Relaxed crystal structures

Rb2Cu2SnTe4 (Fmm2), relaxed in HSE06:
{"group": "Fmm2", "cell": {"a": 12.071, "b": 13.056, "c": 7.375}, "sites": [["Rb", "8b", 0.25, 0.25, 0], ["Cu", "8d", 0.1141, 0, 0.0912], ["Sn", "4a", 0, 0, 0.5204], ["Te", "8c", 0, 0.1533, 0.2567], ["Te", "8d", 0.1802, 0, 0.7517]]}

CuScTe2 (P3m1), relaxed in HSE06:
{"group": "P3m1", "cell": {"a": 4.215, "c": 6.84}, "sites": [["Sc", "1a", 0, 0, 0], ["Te", "1b", "1/3", "2/3", 0.2287], ["Te", "1c", "2/3", "1/3", 0.7429], ["Cu", "1b", "1/3", "2/3", 0.606]]}

Cu2MgTe2 (P-3m1), relaxed in PBE:
{"group": "P-3m1", "cell": {"a": 4.228, "c": 7.2}, "sites": [["Mg", "1a", 0, 0, 0], ["Te", "2d", "1/3", "2/3", 0.2353], ["Cu", "2d", "1/3", "2/3", 0.5939]]}

LiCuMgTe2 (P3m1), relaxed in PBE:
{"group": "P3m1", "cell": {"a": 4.323, "c": 7.1}, "sites": [["Mg", "1a", 0, 0, 0], ["Te", "1b", "1/3", "2/3", 0.2305], ["Te", "1c", "2/3", "1/3", 0.7581], ["Cu", "1b", "1/3", "2/3", 0.6038], ["Li", "1c", "2/3", "1/3", 0.3825]]}

CuScTe2 (P63mc), relaxed in PBE:
{"group": "P6_3mc", "cell": {"a": 4.23, "c": 13.607}, "sites": [["Sc", "2b", "1/3", "2/3", 0], ["Te", "2a", 0, 0, 0.1171], ["Cu", "2a", 0, 0, 0.3076], ["Te", "2b", "1/3", "2/3", 0.3704]]}

YCuTe2 (P63mc), relaxed in HSE06:
{"group": "P6_3mc", "cell": {"a": 4.365, "c": 13.893}, "sites": [["Y", "2b", "1/3", "2/3", 0], ["Te", "2a", 0, 0, 0.1207], ["Cu", "2a", 0, 0, 0.3091], ["Te", "2b", "1/3", "2/3", 0.3652]]}

BiCuTe2 (P3m1), relaxed in PBE:
{"group": "P3m1", "cell": {"a": 4.427, "c": 7.128}, "sites": [["Bi", "1a", 0, 0, 0], ["Te", "1b", "1/3", "2/3", 0.2411], ["Te", "1c", "2/3", "1/3", 0.7027], ["Cu", "1b", "1/3", "2/3", 0.6107]]}

CuSbTe2 (P63mc), relaxed in HSE06:
{"group": "P6_3mc", "cell": {"a": 4.319, "c": 14.055}, "sites": [["Sb", "2b", "1/3", "2/3", 0], ["Te", "2a", 0, 0, 0.1155], ["Cu", "2a", 0, 0, 0.3018], ["Te", "2b", "1/3", "2/3", 0.3574]]}

CuAsTe2 (P63mc), relaxed in PBE:
{"group": "P6_3mc", "cell": {"a": 4.198, "c": 13.803}, "sites": [["As", "2b", "1/3", "2/3", 0], ["Te", "2a", 0, 0, 0.1065], ["Cu", "2a", 0, 0, 0.2924], ["Te", "2b", "1/3", "2/3", 0.3629]]}

CuScTe2 (R3m), relaxed in HSE06:
{"group": "R3m", "cell": {"a": 4.194, "c": 20.971}, "sites": [["Sc", "3a", 0, 0, 0], ["Cu", "3a", 0, 0, 0.8635], ["Te", "3a", 0, 0, 0.7408], ["Te", "3a", 0, 0, 0.2467]]}

CuScTe2 (P63mc), relaxed in HSE06:
{"group": "P6_3mc", "cell": {"a": 4.2, "c": 13.938}, "sites": [["Sc", "2b", "1/3", "2/3", 0], ["Cu", "2b", "1/3", "2/3", 0.7951], ["Te", "2b", "1/3", "2/3", 0.6109], ["Te", "2a", 0, 0, 0.8695]]}

Cu4TiTe4 (P-43m), relaxed in HSE06:
{"group": "P-43m", "cell": {"a": 6.026}, "sites": [["Ti", "1a", 0, 0, 0], ["Cu", "3d", 0.5, 0, 0], ["Cu", "1b", 0.5, 0.5, 0.5], ["Te", "4e", 0.2502, 0.2502, 0.2502]]}
